Relaxed surfaces of Bi2Pt2O7 (Fd-3m)

Miller indices refer to the conventional cell with roughly a = 10.4 Å. A slab's termination, or an adsorbate's site, needn't be the most stable one. Unless it was free, the lattice is the bulk crystal's, which may come from another functional.

A (110) slab (12 Bi, 42 O and 12 Pt atoms), relaxed in r2SCAN with the first 22 atoms held:
66
Lattice="7.3704 0 0 0 10.4234 0 0 0 23.9919" pbc="T T F"
Pt 0 0 10.915
Pt 3.685 0 10.915
O 1.843 0.852 10.915
O 5.528 3.458 10.915
O 1.843 3.909 10.915
Bi 0 5.212 10.915
Bi 3.685 5.212 10.915
O 5.528 6.515 10.915
O 1.843 6.965 10.915
O 5.528 9.571 10.915
O 4.004 1.303 12.439
O 7.052 1.303 12.439
O 0.319 9.12 12.439
O 3.366 9.12 12.439
Bi 1.843 2.606 12.758
Pt 5.528 2.606 12.758
Pt 1.843 7.818 12.758
Bi 5.528 7.818 12.758
O 4.004 3.909 13.077
O 7.052 3.909 13.077
O 0.319 6.515 13.077
O 3.366 6.515 13.077
Bi 0 0 7.105
Bi 3.685 0 7.105
O 1.843 1.344 7.203
O 5.528 9.079 7.203
O 5.528 1.365 7.332
O 1.843 9.059 7.332
O 1.843 4.594 7.989
O 5.528 5.829 7.989
Pt 0 5.212 8.103
Pt 3.685 5.212 8.103
O 3.977 3.296 8.165
O 7.079 3.296 8.165
O 0.292 7.127 8.165
O 3.393 7.127 8.165
Bi 1.843 2.519 8.911
Bi 5.528 7.905 8.911
Pt 5.528 2.359 8.983
Pt 1.843 8.065 8.983
O 3.961 1.21 9.397
O 7.095 1.21 9.397
O 0.276 9.214 9.397
O 3.41 9.214 9.397
O 5.528 1.702 14.528
O 1.843 8.722 14.528
Pt 0 5.212 14.608
Pt 3.685 5.212 14.608
O 1.843 4.355 14.66
O 5.528 6.068 14.66
O 1.843 1.472 14.966
O 5.528 8.951 14.966
Bi 0 0 15.08
Bi 3.685 0 15.08
O 3.986 3.903 16.055
O 7.07 3.903 16.055
O 0.301 6.52 16.055
O 3.384 6.52 16.055
Pt 5.528 2.652 16.204
Pt 1.843 7.771 16.204
Bi 1.843 2.896 16.519
Bi 5.528 7.527 16.519
O 4.053 1.421 16.684
O 7.002 1.421 16.684
O 0.368 9.003 16.684
O 3.317 9.003 16.684

A (110) slab (12 Bi, 42 O and 12 Pt atoms), relaxed in r2SCAN:
66
Lattice="7.3704 0 0 0 10.4234 0 0 0 25.5157" pbc="T T F"
Bi 5.528 7.377 7.223
O 3.972 4.036 7.585
O 7.084 4.036 7.585
O 0.097 6.652 7.71
O 3.588 6.652 7.71
Pt 5.528 3.182 7.893
O 5.528 8.832 8.811
O 1.843 1.156 9.034
O 5.528 1.768 9.078
Pt 0.019 5.286 9.109
Pt 3.666 5.286 9.109
O 1.843 4.497 9.218
O 5.528 6.037 9.212
O 1.843 8.807 9.189
Bi 0.143 10.248 9.221
Bi 3.542 10.248 9.221
O 0.31 6.56 10.645
O 3.375 6.56 10.645
Bi 1.843 2.716 10.723
O 3.984 3.848 10.654
O 7.072 3.848 10.654
Pt 5.528 2.532 10.947
Bi 5.528 7.742 10.87
Pt 1.843 7.844 10.949
O 4.021 1.205 11.178
O 7.035 1.205 11.178
O 0.329 9.16 11.227
O 3.356 9.16 11.227
Pt 0.003 0.011 12.758
Pt 3.683 0.011 12.758
O 1.843 0.865 12.758
O 5.528 3.375 12.758
O 1.843 3.81 12.758
Bi 0.015 5.137 12.758
Bi 3.67 5.137 12.758
O 5.528 6.484 12.758
O 1.843 6.914 12.758
O 5.528 9.586 12.758
O 4.021 1.205 14.337
O 7.035 1.205 14.337
O 0.329 9.16 14.288
O 3.356 9.16 14.288
Pt 5.528 2.532 14.568
Bi 5.528 7.742 14.645
Pt 1.843 7.844 14.566
Bi 1.843 2.716 14.793
O 3.984 3.848 14.862
O 7.072 3.848 14.862
O 0.31 6.56 14.871
O 3.375 6.56 14.871
O 1.843 4.497 16.298
O 5.528 6.037 16.304
O 1.843 8.807 16.327
Bi 0.143 10.248 16.295
Bi 3.542 10.248 16.295
O 5.528 1.768 16.438
Pt 0.019 5.286 16.406
Pt 3.666 5.286 16.406
O 1.843 1.156 16.482
O 5.528 8.832 16.704
Pt 5.528 3.182 17.623
O 0.097 6.652 17.806
O 3.588 6.652 17.806
O 3.972 4.036 17.93
O 7.084 4.036 17.93
Bi 5.528 7.377 18.293

A (331) slab (20 Bi, 70 O and 20 Pt atoms), relaxed in r2SCAN with the first 42 atoms held:
110
Lattice="7.3704 0 0 3.6852 16.0635 0 0 0 26.2324" pbc="T T F"
O 5.528 5.902 11.024
Pt 3.685 5.073 11.219
Pt 7.37 5.073 11.219
Pt 5.528 13.104 11.219
Bi 9.213 13.104 11.219
O 1.843 4.243 11.415
O 4.004 11.909 11.829
O 7.052 11.909 11.829
O 5.528 1.707 12.013
O 1.843 1.268 12.116
Bi 0 0 12.415
Bi 3.685 0 12.415
O 3.366 6.69 12.404
O 7.689 6.69 12.404
Pt 1.843 8.032 12.415
Bi 5.528 8.032 12.415
O 3.366 9.373 12.426
O 7.689 9.373 12.426
O 9.213 14.795 12.714
O 5.528 14.356 12.817
O 4.004 4.154 13.001
O 7.052 4.154 13.001
O 9.213 11.82 13.415
Bi 1.843 2.959 13.611
Pt 5.528 2.959 13.611
Pt 3.685 10.991 13.611
Pt 7.37 10.991 13.611
O 5.528 10.161 13.806
O 4.004 1.764 14.22
O 7.052 1.764 14.22
O 1.843 7.625 14.404
O 5.528 7.186 14.507
Bi 3.685 5.918 14.806
Bi 7.37 5.918 14.806
O 4.004 12.609 14.795
O 7.052 12.609 14.795
Pt 5.528 13.95 14.806
Bi 9.213 13.95 14.806
O 4.004 15.291 14.818
O 7.052 15.291 14.818
O 1.843 4.65 15.105
O 5.528 4.211 15.209
O 1.814 5.982 7.347
O 5.526 5.485 7.472
Bi 8.978 12.651 7.522
Bi 3.945 3.974 7.635
Bi 7.648 4.529 7.574
O 4.17 11.031 7.715
O 7.097 11.218 7.741
O 4.008 13.685 7.718
O 6.993 13.796 7.697
Pt 5.527 12.436 7.879
O 1.869 3.079 8.011
O 5.406 2.462 8.085
O 3.349 8.303 8.333
O 7.748 8.319 8.334
O 1.814 0.049 8.624
Bi 5.357 7.116 8.804
Pt 1.848 7.154 8.93
O 9.18 14.484 8.941
Pt 3.722 15.255 8.854
Pt 7.307 15.336 8.883
O 3.403 5.937 9.45
O 7.689 5.916 9.439
O 9.237 11.7 9.369
Bi 3.678 10.127 9.616
Bi 7.445 10.029 9.657
O 5.549 11.855 9.713
Bi 1.73 2.095 9.879
O 7.023 0.818 10.028
Pt 5.507 2.165 10.026
O 4.018 3.514 9.981
O 7.04 3.489 9.996
O 3.966 0.864 10.066
O 5.545 9.103 10.25
O 9.229 8.421 10.48
O 3.983 14.274 10.647
O 7.061 14.278 10.649
O 3.42 10.101 15.319
O 7.652 10.147 15.35
O 1.829 1.657 15.719
Pt 3.663 0.874 15.959
Pt 7.374 0.852 15.985
Pt 9.22 9.14 16.037
Bi 5.511 8.982 16.225
O 5.503 0.062 16.251
O 5.582 13.468 16.697
O 3.889 2.586 16.874
O 7.147 2.573 16.884
O 3.374 8.314 17.008
O 7.692 8.337 17.025
O 9.158 13.422 17.046
Pt 5.522 3.687 17.304
Bi 7.376 11.894 17.321
Bi 3.707 11.968 17.286
Bi 1.825 3.522 17.387
O 9.246 10.531 17.431
O 1.847 5.812 17.606
Pt 3.704 6.49 17.625
Pt 7.366 6.502 17.616
O 5.482 10.686 17.561
O 5.533 7.204 17.734
O 4.005 15.993 17.713
O 6.99 16.05 17.698
O 4.092 4.666 18.146
O 6.971 4.67 18.124
Pt 5.489 14.781 18.103
Bi 8.949 15.057 18.377
O 4.032 13.596 18.76
O 7.101 13.722 18.765

A (111) slab (8 Bi, 28 O and 8 Pt atoms), relaxed in r2SCAN with the first 18 atoms held:
44
Lattice="7.3704 0 0 -3.6852 6.383 0 0 0 24.9914" pbc="T T F"
Bi 0 0 10.731
Bi 3.685 0 10.731
Bi -1.843 3.191 10.731
Pt 1.843 3.191 10.731
O -1.843 5.319 11.483
O 0.319 2.312 11.743
O 3.366 2.312 11.743
O 1.843 4.951 11.743
O 4.004 0.184 13.248
O 7.052 0.184 13.248
O 5.528 2.823 13.248
Pt 0 2.128 13.74
Pt 3.685 2.128 13.74
Bi -1.843 5.319 13.74
Pt 1.843 5.319 13.74
O 1.843 1.432 14.232
O 0.319 4.071 14.232
O 3.366 4.071 14.232
O 0.339 2.324 7.291
O 3.346 2.324 7.291
O 1.843 4.927 7.291
Bi 5.528 1.064 7.533
Pt 1.843 1.125 7.806
Pt 0.053 4.225 7.806
Pt 3.632 4.225 7.806
O -1.843 3.518 8.25
O -3.403 6.22 8.25
O -0.283 6.22 8.25
O 5.528 1.064 9.644
O 1.843 1.407 9.811
O 0.297 4.084 9.811
O 3.388 4.084 9.811
O -0.274 1.969 15.686
O 3.96 1.969 15.686
O 1.843 5.636 15.686
O -1.843 5.319 15.934
Pt 5.528 1.064 16.638
Bi 1.843 1.08 16.794
Bi 0.014 4.247 16.794
Bi 3.671 4.247 16.794
O 1.843 3.191 17.45
O 4.012 0.188 17.559
O 7.044 0.188 17.559
O 5.528 2.815 17.559

A (100) slab (8 Bi, 28 O and 8 Pt atoms), relaxed in r2SCAN:
44
Lattice="7.3704 0 0 0 7.3704 0 0 0 24.8834" pbc="T T F"
Bi 5.528 2.204 7.488
Pt 1.843 5.528 8.04
O 1.843 7.337 8.04
O 0.264 4.663 8.193
O 3.421 4.663 8.193
O 5.528 0.292 8.307
O 0.111 2.108 8.606
O 3.574 2.108 8.606
O 5.528 3.675 9.106
Bi 3.746 0.236 9.774
Bi 7.309 0.236 9.774
Pt 3.725 3.619 9.888
Pt 7.33 3.619 9.888
O 1.843 3.622 10.705
O 1.843 0.37 11.047
O 3.967 5.176 11.146
O 7.088 5.176 11.146
O 4.015 2.146 11.215
O 7.041 2.146 11.215
O 5.528 0.018 11.565
Bi 1.843 5.557 12.285
Pt 5.528 5.507 12.382
Pt 5.528 1.822 12.501
Bi 1.843 1.872 12.598
O 5.528 3.703 13.318
O 3.967 1.491 13.738
O 7.088 1.491 13.738
O 4.015 5.831 13.669
O 7.041 5.831 13.669
O 1.843 4.055 13.837
O 1.843 7.307 14.178
Pt 3.725 7.304 14.996
Pt 7.33 7.304 14.996
Bi 3.746 3.921 15.109
Bi 7.309 3.921 15.109
O 5.528 7.36 15.778
O 0.111 5.793 16.278
O 3.574 5.793 16.278
O 5.528 3.977 16.577
O 0.264 0.978 16.69
O 3.421 0.978 16.69
Pt 1.843 1.843 16.844
O 1.843 3.652 16.844
Bi 5.528 5.889 17.395
